Relaxed surfaces of Ta3Ge (P42/n)

Miller indices refer to the conventional cell with roughly a = 10.3 Å, c = 5.3 Å. A slab's termination, or an adsorbate's site, needn't be the most stable one. Unless it was free, the lattice is the bulk crystal's, which may come from another functional.

A (001) slab (16 Ge and 48 Ta atoms), relaxed in r2SCAN+rVV10:
64
Lattice="10.2293 0 0 0 10.2293 0 0 0 25.715" pbc="T T F"
Ge 2.376 0.432 7.45
Ge 2.738 4.682 7.45
Ta 4.025 2.396 7.99
Ta 1.089 2.719 7.99
Ta 9.658 0.466 9.026
Ta 5.686 4.648 9.026
Ta 0.526 5.448 8.969
Ta 4.589 9.896 8.969
Ta 3.35 6.635 9.079
Ta 1.764 8.709 9.079
Ta 6.803 1.581 9.255
Ta 8.541 3.533 9.255
Ge 5.741 7.474 9.651
Ge 9.603 7.87 9.651
Ta 2.605 1.065 10.123
Ta 2.51 4.05 10.123
Ta 7.814 6.052 10.384
Ta 7.53 9.292 10.384
Ge 0.418 2.344 10.49
Ge 4.697 2.771 10.49
Ta 1.461 6.826 11.389
Ta 3.654 8.518 11.389
Ta 4.575 5.559 11.452
Ta 0.54 9.785 11.452
Ta 5.52 0.607 11.662
Ta 9.824 4.508 11.662
Ta 8.544 1.551 11.759
Ta 6.8 3.563 11.759
Ta 6.143 7.557 12.598
Ta 9.201 7.787 12.598
Ge 2.781 0.462 12.678
Ge 2.334 4.652 12.678
Ge 7.896 5.577 13.037
Ge 7.448 9.767 13.037
Ta 1.028 2.442 13.117
Ta 4.086 2.672 13.117
Ta 3.429 6.666 13.956
Ta 1.685 8.678 13.956
Ta 0.405 5.722 14.053
Ta 4.709 9.622 14.053
Ta 9.689 0.444 14.263
Ta 6.575 1.711 14.326
Ta 8.769 3.404 14.326
Ta 5.655 4.671 14.263
Ge 5.532 7.459 15.225
Ge 9.812 7.885 15.225
Ta 2.699 0.937 15.331
Ta 2.415 4.178 15.331
Ta 7.72 6.18 15.592
Ta 7.624 9.164 15.592
Ge 0.626 2.36 16.064
Ge 4.489 2.755 16.064
Ta 1.689 6.696 16.46
Ta 3.426 8.648 16.46
Ta 8.465 1.52 16.636
Ta 6.879 3.594 16.636
Ta 5.64 0.333 16.746
Ta 9.704 4.782 16.746
Ta 4.543 5.581 16.689
Ta 0.571 9.763 16.689
Ta 9.14 7.51 17.725
Ta 6.204 7.833 17.725
Ge 7.491 5.547 18.265
Ge 7.853 9.797 18.265

A (111) slab (24 Ge and 72 Ta atoms), relaxed in r2SCAN+rVV10:
96
Lattice="11.4894 0 0 2.3821 11.2398 0 0 0 27.3362" pbc="T T F"
Ge 11.172 1.851 7.737
Ta 10.86 4.526 7.816
Ge 3.771 4.792 8.049
Ta 8.385 5.712 8.037
Ge 6.445 7.519 7.994
Ta 2.172 2.779 8.238
Ta 3.747 7.49 8.214
Ge 10.623 10.177 8.314
Ta 3.556 10.981 8.32
Ta 10.407 7.404 8.418
Ta 3.965 0.544 8.731
Ta 8.933 2.865 8.742
Ta 8.074 9.551 8.695
Ta 12.876 8.86 8.924
Ta 5.563 3.124 9.062
Ta 1.41 5.667 9.079
Ta 10.085 0.369 9.723
Ta 5.263 9.102 9.809
Ta 6.952 0.759 9.964
Ta 5.309 5.952 10.012
Ge 7.507 4.542 10.217
Ta 11.593 3.039 10.285
Ta 7.883 7.352 10.404
Ta 10.053 5.266 10.523
Ta 3.195 3.735 10.626
Ta 2.091 0.809 10.688
Ge 11.706 7.346 10.716
Ge 2.867 10.045 10.693
Ta 9.942 9.315 10.87
Ge 4.672 1.564 11.034
Ta 3.061 7.406 10.999
Ta 7.033 10.236 11.449
Ta 8.751 2.623 11.633
Ge 8.79 0.044 12.033
Ta 5.897 3.558 12.128
Ta 1.265 5.453 12.134
Ta 11.318 0.828 12.445
Ge 4.104 5.49 12.4
Ta 12.611 9.1 12.403
Ge 1.487 2.833 12.524
Ta 7.908 5.505 12.65
Ta 5.749 7.602 12.704
Ge 8.272 8.316 12.804
Ta 6.508 0.867 12.945
Ta 4.207 9.789 12.889
Ta 10.422 6.882 13.028
Ta 3.338 1.143 13.304
Ta 10.573 3.777 13.257
Ta 10.113 9.756 14.032
Ta 2.878 7.121 14.079
Ta 3.028 4.017 14.308
Ta 9.243 1.11 14.447
Ta 6.943 10.032 14.391
Ge 5.178 2.583 14.532
Ta 7.702 3.297 14.633
Ta 5.542 5.394 14.686
Ge 11.963 8.066 14.812
Ta 0.84 1.799 14.933
Ge 9.347 5.408 14.937
Ta 13.622 10.071 14.891
Ta 12.186 5.446 15.203
Ta 7.553 7.341 15.208
Ge 4.661 10.855 15.303
Ta 4.699 8.276 15.703
Ta 6.418 0.662 15.888
Ta 10.389 3.493 16.337
Ge 8.778 9.335 16.302
Ta 3.509 1.584 16.466
Ge 10.583 0.854 16.643
Ge 1.745 3.553 16.62
Ta 11.36 10.09 16.648
Ta 10.255 7.164 16.711
Ta 3.397 5.633 16.813
Ta 5.568 3.547 16.933
Ge 5.943 6.357 17.119
Ta 1.857 7.86 17.052
Ta 8.142 4.947 17.324
Ta 6.499 10.139 17.372
Ta 8.188 1.797 17.527
Ta 3.366 10.529 17.613
Ta 12.04 5.232 18.257
Ta 7.888 7.775 18.274
Ta 0.575 2.038 18.413
Ta 5.377 1.348 18.642
Ta 4.517 8.034 18.594
Ta 9.485 10.355 18.606
Ta 3.043 3.494 18.918
Ge 2.828 0.722 19.022
Ta 12.277 11.157 19.016
Ta 9.704 3.409 19.122
Ta 11.279 8.12 19.099
Ge 7.006 3.379 19.342
Ta 5.066 5.187 19.299
Ge 9.68 6.107 19.287
Ta 2.59 6.373 19.521
Ge 2.279 9.048 19.6

A (101) slab (24 Ge and 72 Ta atoms), relaxed in r2SCAN+rVV10:
96
Lattice="10.2293 0 0 0 11.4894 0 0 0 28.7559" pbc="T T F"
Ge 7.428 7.574 7.427
Ge 4.693 0.049 8.106
Ta 8.318 10.031 8.194
Ge 0.49 11.241 8.243
Ta 2.539 1.568 8.291
Ta 3.339 4.58 8.313
Ta 0.457 3.526 8.477
Ta 5.406 8.894 8.538
Ta 5.697 2.426 8.705
Ta 6.011 5.701 8.749
Ta 9.172 6.105 8.808
Ta 0.704 8.354 8.825
Ge 7.937 3.833 8.859
Ta 8.766 1.372 9.301
Ta 2.656 10.22 9.383
Ta 3.442 7.318 9.54
Ta 6.639 11.32 9.993
Ta 7.584 8.28 10.076
Ge 2.242 3.248 10.277
Ta 1.523 5.737 10.347
Ta 4.088 1.345 10.577
Ta 9.686 10.202 10.626
Ta 0.995 1.045 10.716
Ta 4.484 4.545 10.779
Ge 9.804 7.408 11
Ta 9.774 3.548 11.066
Ge 5.549 6.883 11.117
Ta 6.822 2.762 11.343
Ta 7.811 5.566 11.301
Ta 4.699 9.376 11.268
Ta 1.712 8.621 11.82
Ge 2.83 11.029 11.978
Ge 7.409 9.977 12.119
Ta 8.528 0.912 12.348
Ta 3.443 6.781 12.701
Ta 2.395 3.929 12.768
Ta 5.519 0.131 12.853
Ge 4.657 2.646 12.902
Ta 0.392 5.918 13.029
Ge 0.481 2.121 13.152
Ta 5.733 4.972 13.299
Ta 9.213 8.448 13.334
Ta 6.135 8.111 13.442
Ta 0.623 10.79 13.466
Ta 8.681 3.752 13.801
Ge 7.968 6.257 13.922
Ta 2.739 1.193 14.06
Ta 3.576 9.699 14.13
Ta 6.654 2.211 14.626
Ta 7.49 10.718 14.696
Ge 2.261 5.653 14.834
Ta 1.548 8.159 14.955
Ta 9.606 1.121 15.29
Ta 4.095 3.8 15.314
Ta 1.016 3.463 15.422
Ta 4.497 6.938 15.457
Ge 9.748 9.789 15.604
Ta 9.837 5.993 15.727
Ta 4.71 0.29 15.903
Ge 5.573 9.264 15.854
Ta 7.834 7.981 15.988
Ta 6.786 5.13 16.055
Ta 1.701 10.998 16.408
Ge 2.82 1.934 16.637
Ge 7.4 0.881 16.777
Ta 8.517 3.29 16.936
Ta 3.407 9.148 17.412
Ta 5.53 2.534 17.488
Ta 2.418 6.344 17.455
Ge 4.68 5.027 17.639
Ta 0.456 8.363 17.69
Ge 0.426 4.503 17.756
Ta 5.745 7.365 17.977
Ta 9.234 10.866 18.04
Ta 0.543 1.708 18.13
Ta 6.141 10.566 18.179
Ta 8.707 6.173 18.409
Ge 7.988 8.663 18.479
Ta 2.645 3.63 18.68
Ta 3.59 0.59 18.763
Ta 6.787 4.592 19.216
Ta 7.573 1.69 19.373
Ta 1.463 10.538 19.455
Ta 9.526 3.556 19.931
Ta 1.057 5.805 19.948
Ge 2.292 8.078 19.897
Ta 4.218 6.21 20.007
Ta 4.533 9.484 20.051
Ta 4.824 3.016 20.218
Ta 9.772 8.385 20.279
Ta 6.891 7.33 20.443
Ge 9.74 0.67 20.513
Ta 7.69 10.343 20.465
Ge 5.536 0.372 20.65
Ta 1.911 1.88 20.562
Ge 2.801 4.336 21.329

A (301) slab (32 Ge and 96 Ta atoms), relaxed in r2SCAN+rVV10:
128
Lattice="10.2293 0 0 0 18.7338 0 0 0 27.0714" pbc="T T F"
Ge 5.477 14.593 7.506
Ge 2.284 10.93 8.233
Ta 4.556 12.301 8.389
Ta 9.666 3.081 8.512
Ge 0.44 7.114 8.532
Ta 7.782 13.555 8.464
Ta 7.468 0.755 8.746
Ta 8.775 9.031 8.714
Ta 9.102 16.95 8.693
Ge 2.909 4.262 8.755
Ta 3.685 18.435 8.808
Ta 8.304 5.891 8.882
Ta 3.376 15.424 8.899
Ta 6.15 16.719 8.884
Ge 7.123 3.411 8.986
Ta 9.727 11.596 9.035
Ge 9.994 0.579 9.334
Ta 4.645 2.286 9.265
Ta 0.201 14.565 9.543
Ta 5.312 5.239 9.578
Ta 4.129 9.504 9.681
Ta 6.853 11.07 9.694
Ta 2.748 6.815 9.827
Ta 6.637 7.938 9.925
Ta 1.79 2.068 9.973
Ta 1.095 9.368 9.969
Ta 2.457 12.796 10.129
Ta 0.716 4.817 10.239
Ta 1.562 17.559 10.189
Ta 5.756 13.97 10.3
Ge 7.923 15.434 10.303
Ge 5.642 0.127 10.457
Ta 9.615 7.269 11.019
Ge 4.65 11.746 11.018
Ta 9.161 2.58 11.061
Ta 8.071 18.08 11.072
Ge 2.145 15.234 11.208
Ta 4.437 16.685 11.19
Ta 7.519 5.193 11.33
Ta 8.648 13.155 11.317
Ta 3.551 4.107 11.433
Ta 8.521 9.985 11.497
Ge 0.489 11.471 11.51
Ta 6.215 2.442 11.567
Ta 3.449 0.876 11.687
Ge 2.871 8.618 11.797
Ta 4.72 6.792 11.932
Ta 9.838 16.026 11.947
Ta 5.509 9.537 12.237
Ta 0.385 0.351 12.255
Ge 7.371 7.706 12.408
Ta 4.04 13.928 12.548
Ge 9.776 4.869 12.577
Ta 1.715 6.371 12.703
Ta 2.755 11.091 12.734
Ta 6.79 15.474 12.664
Ta 6.6 12.223 12.772
Ta 1.541 3.135 12.898
Ta 0.996 13.706 12.935
Ge 8.026 1.121 13.009
Ge 5.614 4.562 13.115
Ta 2.325 17.098 13.115
Ta 5.765 18.341 13.14
Ta 0.638 9.126 13.181
Ta 4.465 2.37 13.932
Ta 9.591 11.585 13.89
Ta 7.904 3.613 13.957
Ge 4.615 16.149 13.956
Ge 2.203 0.856 14.063
Ta 9.233 7.005 14.136
Ta 8.688 17.576 14.174
Ta 3.629 8.488 14.3
Ta 7.475 9.62 14.337
Ta 3.44 5.237 14.407
Ta 8.515 14.341 14.368
Ta 6.189 6.783 14.523
Ge 0.454 15.842 14.494
Ge 2.858 13.005 14.663
Ta 9.844 1.627 14.816
Ta 4.72 11.174 14.835
Ta 0.391 4.685 15.124
Ta 5.509 13.919 15.139
Ge 7.358 12.093 15.274
Ta 6.781 1.101 15.385
Ta 4.015 18.269 15.504
Ge 9.74 9.24 15.561
Ta 1.709 10.726 15.574
Ta 6.679 16.604 15.638
Ta 2.71 15.518 15.741
Ta 1.581 7.556 15.755
Ta 5.792 4.026 15.881
Ge 8.084 5.477 15.863
Ta 2.158 2.631 16
Ta 1.068 18.131 16.01
Ge 5.579 8.965 16.053
Ta 0.614 13.442 16.053
Ge 4.587 1.85 16.614
Ge 2.306 5.277 16.768
Ta 4.473 6.741 16.771
Ta 9.513 15.894 16.833
Ta 8.668 3.153 16.883
Ta 7.772 7.915 16.942
Ta 9.134 11.343 17.103
Ta 3.592 12.773 17.146
Ta 8.439 18.643 17.098
Ta 7.481 13.896 17.245
Ta 3.377 9.641 17.377
Ta 6.1 11.207 17.391
Ta 10.028 6.146 17.529
Ta 4.917 15.472 17.493
Ge 0.235 1.399 17.738
Ta 5.584 18.425 17.806
Ta 0.503 9.115 18.036
Ge 3.106 17.3 18.085
Ta 4.079 3.992 18.188
Ta 6.853 5.288 18.172
Ta 1.925 14.821 18.189
Ta 2.762 1.222 18.325
Ta 6.544 2.276 18.263
Ge 7.32 16.449 18.317
Ta 1.127 3.761 18.378
Ta 1.455 11.68 18.357
Ge 9.79 13.598 18.539
Ta 2.448 7.156 18.607
Ta 0.563 17.63 18.559
Ta 5.673 8.411 18.682
Ge 7.945 9.781 18.838
Ge 4.752 6.118 19.565

A (221) slab (32 Ge and 96 Ta atoms), relaxed in r2SCAN+rVV10:
128
Lattice="14.4664 0 0 7.2332 12.7198 0 0 0 28.387" pbc="T T F"
Ta 8.542 11.91 7.765
Ge 13.12 11.747 7.897
Ge 20.45 11.873 7.997
Ta 15.65 12.321 8.029
Ta 17.971 10.806 8.261
Ta 11.102 0.671 8.444
Ge 1.618 1.492 8.86
Ta 15.247 9.886 8.936
Ta 9.499 9.65 8.979
Ge 8.909 1.96 9.15
Ta 6.312 1.311 9.312
Ta 6.637 9.595 9.262
Ta 12.162 9.676 9.295
Ta 10.924 12.489 9.286
Ta 13.51 1.513 9.467
Ta 3.741 2.642 9.733
Ge 12.88 7.149 9.864
Ge 5.472 7.357 10.011
Ta 3.424 5.71 10.178
Ta 8.112 7.179 10.264
Ta 17.98 9.187 10.289
Ta 7.949 11.866 10.313
Ta 15.772 3.678 10.433
Ta 15.509 7.434 10.455
Ta 13.724 11.683 10.604
Ta 19.43 11.899 10.626
Ta 16.698 12.193 10.614
Ta 8.419 4.03 10.665
Ta 10.914 2.218 10.93
Ge 5.915 3.453 10.898
Ge 13.195 3.629 11.006
Ta 11.009 5.128 11.138
Ta 10.703 7.949 11.249
Ge 8.503 9.519 11.333
Ge 15.716 9.903 11.468
Ta 10.722 10.975 11.534
Ta 2.257 1.197 11.744
Ta 13.263 9.093 11.833
Ta 7.957 1.53 11.856
Ta 4.974 1.116 11.982
Ta 5.979 9.294 11.969
Ta 6.298 5.824 12.076
Ta 13.709 1.239 12.173
Ge 16.091 5.65 12.228
Ta 13.475 6.034 12.207
Ta 3.691 4.017 12.338
Ge 8.923 5.985 12.381
Ta 18.228 7.109 12.52
Ta 17.893 10.259 12.937
Ta 8.165 11.444 13.127
Ge 12.781 11.446 13.074
Ta 10.769 0.672 13.191
Ge 20.022 11.696 13.226
Ta 15.158 3.444 13.287
Ta 15.403 11.723 13.338
Ta 15.682 8.043 13.376
Ta 6.499 3.29 13.526
Ta 9.537 3.647 13.459
Ta 12.215 3.522 13.568
Ta 8.417 8.236 13.6
Ta 10.981 6.471 13.879
Ge 5.95 7.563 14.001
Ta 11.021 9.422 14.044
Ge 1.267 1.103 14.194
Ge 13.2 7.883 14.193
Ta 10.678 12.284 14.343
Ge 8.516 1.424 14.386
Ta 3.485 2.516 14.508
Ta 6.049 0.751 14.787
Ta 16.718 5.465 14.819
Ta 4.929 5.339 14.928
Ta 7.968 5.697 14.861
Ta 13.251 0.944 15.011
Ta 6.296 9.984 15.049
Ta 13.774 5.543 15.1
Ta 18.163 8.315 15.196
Ge 16.144 10.011 15.16
Ge 8.918 10.261 15.313
Ta 13.534 10.263 15.26
Ta 18.273 11.448 15.45
Ta 10.705 1.878 15.867
Ge 5.544 3.002 16.006
Ta 10.775 4.97 16.049
Ta 15.458 2.953 16.18
Ge 12.842 3.337 16.159
Ta 15.224 7.747 16.214
Ta 8.168 3.162 16.311
Ta 9.493 7.871 16.405
Ta 15.72 12.412 16.418
Ta 6.509 7.456 16.531
Ta 12.209 7.79 16.643
Ta 8.437 12.614 16.554
Ta 10.978 10.731 16.853
Ge 20.45 11.804 16.919
Ta 3.764 1.037 17.138
Ge 13.197 12.188 17.054
Ta 3.458 3.859 17.249
Ge 15.738 5.358 17.381
Ge 8.552 5.533 17.489
Ta 18.018 6.768 17.457
Ta 6.047 4.957 17.722
Ta 19.468 9.514 17.773
Ta 16.736 9.808 17.761
Ta 7.976 10.024 17.783
Ta 13.423 1.553 17.932
Ta 13.16 5.309 17.954
Ta 6.354 1.808 18.123
Ta 13.751 9.841 18.074
Ta 18.186 12.52 18.098
Ta 11.043 3.277 18.209
Ge 8.994 1.63 18.376
Ge 1.586 1.838 18.523
Ta 10.725 6.345 18.654
Ta 15.422 7.474 18.92
Ta 8.155 7.676 19.075
Ta 10.775 9.218 19.101
Ta 9.538 12.031 19.092
Ta 15.062 12.112 19.125
Ge 5.557 7.027 19.237
Ta 12.201 12.056 19.408
Ge 12.849 7.495 19.527
Ta 20.919 11.82 19.451
Ta 17.831 8.316 19.943
Ta 18.195 10.9 20.126
Ta 6.05 9.386 20.358
Ge 15.715 9.834 20.39
Ge 8.579 9.96 20.49
Ta 13.157 9.796 20.622

A (211) slab (24 Ge and 72 Ta atoms), relaxed in r2SCAN+rVV10 with the first 40 atoms held:
96
Lattice="11.4894 0 0 -4.7642 13.8353 0 0 0 25.7125" pbc="T T F"
Ta 2.45 8.37 10.776
Ge 6.224 0.777 10.894
Ta 10.422 1.657 11.001
Ta 6.389 9.467 11.011
Ta 0.647 6.46 11.268
Ta -0.085 12.486 11.258
Ge 4.844 7.34 11.375
Ta 3.854 13.583 11.493
Ta 1.829 0.877 11.705
Ta -0.418 9.465 11.768
Ge 7.992 5.388 11.891
Ta 7.553 2.752 11.993
Ta 2.25 11.129 12.241
Ta -1.183 4.304 12.342
Ge 5.088 11.426 12.331
Ge -2.933 9.052 12.384
Ta -2.59 11.624 12.416
Ta 4.544 2.077 12.49
Ta 1.977 3.931 12.528
Ta 5.466 4.799 12.517
Ta 3.22 6.455 13.195
Ta 6.709 7.323 13.185
Ta 4.142 9.176 13.222
Ge 0.13 2.202 13.329
Ta 6.513 13.465 13.297
Ta -1.62 6.949 13.37
Ge -1.166 13.662 13.382
Ta 6.436 0.124 13.472
Ta 1.134 8.501 13.719
Ge 0.695 5.866 13.821
Ta 9.105 1.789 13.944
Ta 6.857 10.376 14.007
Ta 0.068 11.506 14.22
Ge 3.842 3.913 14.337
Ta 8.039 4.793 14.445
Ta 4.007 12.603 14.455
Ta 2.297 1.786 14.702
Ta -1.735 9.596 14.711
Ge 2.462 10.476 14.819
Ta 6.236 2.883 14.937
Ge 3.835 11.586 7.329
Ta -3.68 12.461 7.821
Ta 2.519 9.385 7.968
Ge 10.39 2.35 8.328
Ta 6.128 10.529 8.279
Ta -0.538 11.612 8.437
Ta 1.921 6.711 8.538
Ge 7.351 8.211 8.685
Ta 5.101 13.527 8.654
Ge -0.645 5.943 8.787
Ta 4.604 7.913 8.814
Ta 1.078 1.023 8.992
Ta -0.118 8.499 9.038
Ta 2.163 12.808 9.03
Ta 4.413 0.592 9.086
Ta 7.946 1.657 9.164
Ta 9.003 4.201 9.739
Ta -2.629 10.256 9.788
Ta 5.7 3.257 9.865
Ta 0.606 3.789 9.938
Ta 6.508 5.981 9.884
Ge 1.249 10.544 9.943
Ge 3.035 2.746 9.967
Ta 4.021 10.82 10.035
Ge -2.272 12.856 9.959
Ta 3.435 5.38 10.335
Ta -2.329 7.245 10.448
Ta 6.703 12.482 10.555
Ta -2.78 12.607 15.157
Ta -0.474 4.008 15.265
Ta 5.251 5.873 15.377
Ta 4.666 0.434 15.678
Ge 5.651 8.507 15.745
Ge 7.438 0.709 15.769
Ta 2.178 5.272 15.828
Ta 8.081 7.464 15.775
Ta 2.987 7.996 15.848
Ge 6.194 12.233 15.754
Ta -0.174 0.997 15.924
Ta -0.317 7.053 15.973
Ta 0.74 9.597 16.549
Ta 4.273 10.661 16.627
Ta 8.804 2.754 16.675
Ta 7.609 10.23 16.72
Ta 1.76 12.28 16.683
Ta 4.082 3.341 16.899
Ge 9.332 5.31 16.926
Ge 1.335 3.043 17.028
Ta -1.179 11.562 17.059
Ta 6.765 4.543 17.175
Ta 4.46 13.477 17.275
Ta 2.558 0.725 17.433
Ge -1.704 8.903 17.385
Ta 6.168 1.869 17.745
Ta -3.887 12.627 17.892
Ge 0.087 13.503 18.383

A (130) slab (32 Ge and 96 Ta atoms), relaxed in r2SCAN+rVV10:
128
Lattice="5.2315 0 0 0 32.3478 0 0 0 28.1677" pbc="T T F"
Ta 3.775 24.588 7.734
Ta 1.2 23.223 7.941
Ta 3.817 3.978 8.341
Ge 5.148 18.084 8.344
Ta 1.437 20.302 8.267
Ge 0.15 1.883 8.369
Ta 2.73 1.458 8.545
Ta 2.555 17.621 8.57
Ta 3.73 22.118 8.727
Ge 2.758 26.918 8.7
Ge 2.501 10.737 8.759
Ta 4.099 12.807 8.86
Ta 1.741 6.058 8.952
Ta 1.123 28.96 9.023
Ge 2.839 15.111 9.107
Ta 0.214 15.551 9.112
Ge 2.376 31.31 9.105
Ta 5.001 31.727 9.124
Ta 0.081 26.404 9.361
Ta 5.17 10.394 9.557
Ge 5.15 7.805 9.671
Ta 1.414 3.706 9.975
Ta 1.439 13.094 9.998
Ta 3.795 19.84 9.975
Ge 5.075 23.943 10.019
Ta 3.804 29.298 9.979
Ta 2.55 8.421 10.107
Ta 2.466 24.538 10.156
Ta 4.091 5.493 10.405
Ta 1.157 21.661 10.433
Ta 3.986 2.355 10.729
Ta 1.239 18.499 10.723
Ta 1.225 0.846 10.981
Ta 4.009 16.976 10.984
Ta 4.09 13.91 11.321
Ta 2.509 27.258 11.424
Ta 1.172 30.166 11.365
Ta 2.807 11.063 11.451
Ta 1.351 6.365 11.72
Ta 1.513 15.675 11.701
Ge 5.138 27.801 11.659
Ta 3.718 31.873 11.712
Ge 0.209 11.597 11.838
Ta 3.864 22.468 11.819
Ge 2.761 4.207 12.244
Ta 5.11 9.033 12.165
Ge 2.467 20.336 12.247
Ta 0.143 25.281 12.235
Ta 0.146 3.902 12.716
Ge 2.468 8.775 12.711
Ta 5.101 20.035 12.73
Ge 2.793 24.963 12.716
Ge 5.045 1.34 13.118
Ge 0.187 17.48 13.123
Ta 3.786 29.567 13.146
Ta 3.835 6.634 13.198
Ta 1.478 13.407 13.181
Ta 1.389 22.836 13.208
Ta 2.446 1.853 13.381
Ta 2.785 18 13.392
Ta 4.106 15.204 13.616
Ta 1.122 31.415 13.661
Ta 3.996 12.009 13.93
Ta 1.255 28.228 13.876
Ta 3.996 26.808 14.238
Ta 1.255 10.589 14.292
Ta 1.122 7.403 14.507
Ta 4.106 23.614 14.551
Ta 2.446 4.617 14.786
Ta 2.785 20.818 14.776
Ge 5.045 5.13 15.05
Ta 3.786 9.25 15.022
Ta 1.389 15.981 14.96
Ge 0.187 21.337 15.045
Ta 1.478 25.41 14.987
Ta 3.835 32.183 14.969
Ta 5.101 18.782 15.438
Ta 0.146 2.568 15.452
Ge 2.793 13.854 15.451
Ge 2.468 30.043 15.456
Ge 2.761 2.263 15.924
Ta 0.143 13.536 15.933
Ge 2.467 18.482 15.921
Ta 5.11 29.784 16.003
Ta 3.864 16.349 16.349
Ge 0.209 27.22 16.33
Ta 1.351 0.105 16.447
Ta 3.718 6.944 16.455
Ge 5.138 11.016 16.509
Ta 1.513 23.143 16.467
Ta 2.509 11.56 16.744
Ta 2.807 27.755 16.716
Ta 1.172 8.651 16.802
Ta 4.09 24.907 16.847
Ta 1.225 5.623 17.186
Ta 4.009 21.841 17.183
Ta 3.986 4.114 17.438
Ta 1.239 20.318 17.444
Ta 1.157 17.157 17.735
Ta 4.091 0.977 17.763
Ta 2.466 14.28 18.012
Ge 5.075 14.874 18.149
Ta 2.55 30.396 18.061
Ta 1.414 2.764 18.193
Ta 3.804 9.519 18.189
Ta 3.795 18.978 18.193
Ta 1.439 25.724 18.169
Ge 5.15 31.013 18.496
Ta 5.17 28.423 18.611
Ta 0.081 12.413 18.807
Ta 5.001 7.091 19.043
Ge 2.376 7.508 19.063
Ta 1.123 9.857 19.145
Ta 0.214 23.266 19.056
Ge 2.839 23.706 19.06
Ta 1.741 0.411 19.215
Ta 4.099 26.01 19.308
Ta 3.73 16.7 19.441
Ge 2.501 28.08 19.409
Ge 2.758 11.9 19.468
Ta 2.73 5.012 19.623
Ta 2.555 21.196 19.598
Ta 3.817 2.491 19.827
Ge 0.15 4.586 19.799
Ge 5.148 20.733 19.824
Ta 1.437 18.515 19.901
Ta 1.2 15.595 20.226
Ta 3.775 14.229 20.433

A (221) slab (32 Ge and 96 Ta atoms), relaxed in r2SCAN+rVV10:
128
Lattice="14.4664 0 0 7.2332 12.7198 0 0 0 28.0329" pbc="T T F"
Ge 5.918 7.613 7.728
Ge 13.365 7.855 7.905
Ta 8.447 8.226 7.855
Ta 10.842 6.748 8.112
Ta 11.173 9.303 8.259
Ta 16.797 5.679 8.836
Ta 8.029 5.806 8.765
Ge 16.176 10.086 8.782
Ge 8.936 10.549 8.992
Ta 13.238 0.851 9.134
Ta 4.903 5.552 9.118
Ta 13.797 5.57 9.085
Ta 6.317 9.97 9.074
Ta 18.291 8.487 9.174
Ta 13.568 10.158 9.309
Ta 18.297 11.383 9.514
Ge 5.59 3.001 9.708
Ge 12.647 3.344 9.711
Ta 10.641 1.702 9.904
Ta 15.273 3.075 9.989
Ta 15.268 7.817 9.986
Ta 10.69 5.082 10.106
Ta 8.208 3.366 10.27
Ta 15.783 12.309 10.253
Ta 6.495 7.61 10.439
Ta 9.5 8.07 10.429
Ta 8.369 12.644 10.414
Ta 12.261 7.806 10.467
Ta 10.929 10.824 10.779
Ta 3.778 1.02 10.948
Ge 13.213 12.242 10.865
Ta 3.415 3.852 11.05
Ge 20.444 11.832 10.966
Ge 15.693 5.446 11.105
Ge 8.453 5.82 11.303
Ta 17.943 6.9 11.345
Ta 6.006 4.974 11.624
Ta 16.747 9.835 11.573
Ta 7.985 10.108 11.708
Ta 13.446 1.713 11.808
Ta 13.19 5.164 11.775
Ta 19.425 9.656 11.865
Ge 8.848 1.555 12.016
Ta 13.738 9.842 12
Ge 1.656 1.886 12.132
Ta 6.217 1.918 12.058
Ta 18.158 12.641 12.145
Ta 10.978 3.014 12.341
Ta 10.654 6.155 12.753
Ge 5.551 7.289 12.917
Ta 15.414 7.35 12.928
Ta 10.771 9.278 13.014
Ge 12.79 7.578 13.061
Ta 15.178 12.06 13.105
Ta 8.428 3.939 13.188
Ta 8.164 7.624 13.188
Ta 9.549 12.254 13.255
Ta 15.643 4.157 13.368
Ta 21.012 11.903 13.442
Ta 12.22 12.122 13.411
Ta 3.709 2.349 13.69
Ge 13.175 3.431 13.791
Ta 3.779 5.306 13.865
Ge 5.944 3.764 14.01
Ge 15.756 9.717 14.023
Ta 17.921 8.174 14.168
Ge 8.524 10.049 14.242
Ta 17.99 11.131 14.343
Ta 9.48 1.358 14.622
Ta 15.154 1.577 14.591
Ta 6.057 9.323 14.665
Ta 12.151 1.226 14.777
Ta 13.536 5.857 14.845
Ta 13.272 9.542 14.845
Ta 6.522 1.421 14.928
Ta 10.928 4.202 15.019
Ge 8.91 5.902 14.972
Ta 6.285 6.13 15.105
Ge 16.149 6.192 15.116
Ta 11.046 7.325 15.28
Ta 10.722 10.466 15.692
Ta 3.542 0.839 15.888
Ge 20.043 11.595 15.901
Ta 7.962 3.638 16.033
Ta 15.482 11.562 15.975
Ge 12.851 11.925 16.017
Ta 2.274 3.824 16.168
Ta 8.253 11.767 16.225
Ta 13.715 3.373 16.325
Ta 8.51 8.316 16.258
Ta 15.694 8.506 16.409
Ta 4.952 3.646 16.46
Ta 3.756 6.58 16.688
Ge 13.246 7.66 16.73
Ge 6.006 8.035 16.928
Ta 18.285 9.628 16.983
Ge 1.256 1.648 17.067
Ta 17.921 12.461 17.084
Ge 8.486 1.239 17.168
Ta 10.77 2.656 17.254
Ta 13.331 0.836 17.619
Ta 12.199 5.41 17.604
Ta 9.438 5.674 17.566
Ta 15.205 5.87 17.594
Ta 5.917 1.172 17.78
Ta 13.492 10.114 17.763
Ta 11.009 8.399 17.926
Ta 6.432 5.663 18.046
Ta 6.426 10.406 18.044
Ta 11.059 11.778 18.128
Ge 9.053 10.137 18.322
Ge 16.11 10.48 18.325
Ta 3.403 2.097 18.519
Ta 8.131 3.322 18.724
Ta 3.408 4.993 18.859
Ta 7.903 7.91 18.948
Ta 16.797 7.929 18.915
Ta 8.462 12.629 18.899
Ge 12.764 2.931 19.041
Ta 15.382 3.51 18.959
Ta 4.903 7.802 19.196
Ge 5.523 3.395 19.251
Ta 13.67 7.674 19.268
Ta 10.527 4.177 19.774
Ta 10.858 6.732 19.921
Ge 8.335 5.626 20.128
Ta 13.253 5.254 20.178
Ge 15.782 5.867 20.304
